Relaxed surfaces of Ca5Zn3 (I4/mcm)

Miller indices refer to the conventional cell with roughly a = 7.9 Å, c = 15.3 Å. A slab's termination, or an adsorbate's site, needn't be the most stable one. Unless it was free, the lattice is the bulk crystal's, which may come from another functional.

A (001) slab (20 Ca and 12 Zn atoms, net moment 2.6 μB), relaxed in r2SCAN:
32
Lattice="7.7836 0 0 0 7.7836 0 0 0 30.5408" pbc="T T F"
Zn 0 0 8.367
Ca 2.554 1.421 9.209
Ca 6.363 2.554 9.209
Ca 1.421 5.23 9.209
Ca 5.23 6.363 9.209
Ca 0 0 11.419
Zn 4.774 0.9 11.376
Zn 0.9 3.01 11.376
Zn 6.883 4.774 11.376
Zn 3.01 6.883 11.376
Ca 3.892 3.892 11.647
Ca 2.529 1.296 13.689
Ca 6.487 2.529 13.689
Ca 1.296 5.255 13.689
Ca 5.255 6.487 13.689
Zn 3.892 3.892 15.199
Zn 0 0 15.342
Ca 5.188 1.363 16.852
Ca 1.363 2.595 16.852
Ca 6.42 5.188 16.852
Ca 2.595 6.42 16.852
Ca 0 0 18.893
Ca 3.892 3.892 19.121
Zn 2.991 0.882 19.164
Zn 6.901 2.991 19.164
Zn 0.882 4.792 19.164
Zn 4.792 6.901 19.164
Ca 5.313 1.338 21.332
Ca 1.338 2.471 21.332
Ca 6.446 5.313 21.332
Ca 2.471 6.446 21.332
Zn 3.892 3.892 22.173

A (001) slab with H added as an adsorbate (20 Ca, 1 H and 12 Zn atoms, net moment 2.3 μB), relaxed in r2SCAN with the first 17 atoms held:
33
Lattice="7.7836 0 0 0 7.7836 0 0 0 30.5408" pbc="T T F"
Zn 0 0 7.117
Ca 2.554 1.421 7.959
Ca 6.363 2.554 7.959
Ca 1.421 5.23 7.959
Ca 5.23 6.363 7.959
Zn 4.774 0.9 10.126
Zn 0.9 3.01 10.126
Zn 6.883 4.774 10.126
Zn 3.01 6.883 10.126
Ca 0 0 10.169
Ca 3.892 3.892 10.397
Ca 2.529 1.296 12.439
Ca 6.487 2.529 12.439
Ca 1.296 5.255 12.439
Ca 5.255 6.487 12.439
Zn 3.892 3.892 13.949
Zn 0 0 14.092
Ca 5.212 1.364 15.61
Ca 1.356 2.577 15.61
Ca 6.424 5.214 15.615
Ca 2.575 6.432 15.614
Ca 7.782 0.003 17.749
Zn 3.012 0.894 17.882
Zn 6.894 3.014 17.895
Ca 3.885 3.902 17.87
Zn 0.878 4.775 17.898
Zn 4.776 6.91 17.902
H 0.093 0.001 20.148
Ca 5.35 1.333 20.063
Ca 1.31 2.406 20.058
Ca 6.456 5.362 20.067
Ca 2.409 6.483 20.061
Zn 3.867 3.893 20.898

A (001) slab with H added as an adsorbate (20 Ca, 1 H and 12 Zn atoms, net moment 2.3 μB), relaxed in r2SCAN with the first 17 atoms held:
33
Lattice="7.7836 0 0 0 7.7836 0 0 0 30.5408" pbc="T T F"
Zn 0 0 7.117
Ca 2.554 1.421 7.959
Ca 6.363 2.554 7.959
Ca 1.421 5.23 7.959
Ca 5.23 6.363 7.959
Zn 4.774 0.9 10.126
Zn 0.9 3.01 10.126
Zn 6.883 4.774 10.126
Zn 3.01 6.883 10.126
Ca 0 0 10.169
Ca 3.892 3.892 10.397
Ca 2.529 1.296 12.439
Ca 6.487 2.529 12.439
Ca 1.296 5.255 12.439
Ca 5.255 6.487 12.439
Zn 3.892 3.892 13.949
Zn 0 0 14.092
Ca 5.189 1.362 15.629
Ca 1.377 2.6 15.585
Ca 6.421 5.199 15.584
Ca 2.619 6.432 15.605
Ca 0.027 0.045 17.651
Zn 0.901 4.793 17.741
Zn 6.919 3.014 17.944
Ca 3.942 3.884 17.875
Zn 3 0.878 18.027
Zn 4.805 6.882 17.972
Ca 5.355 1.266 20.1
Ca 6.645 5.299 20.135
Ca 1.343 2.688 20.206
Ca 2.364 6.289 20.169
Zn 4.121 3.867 20.894
H 0.851 4.786 21.087
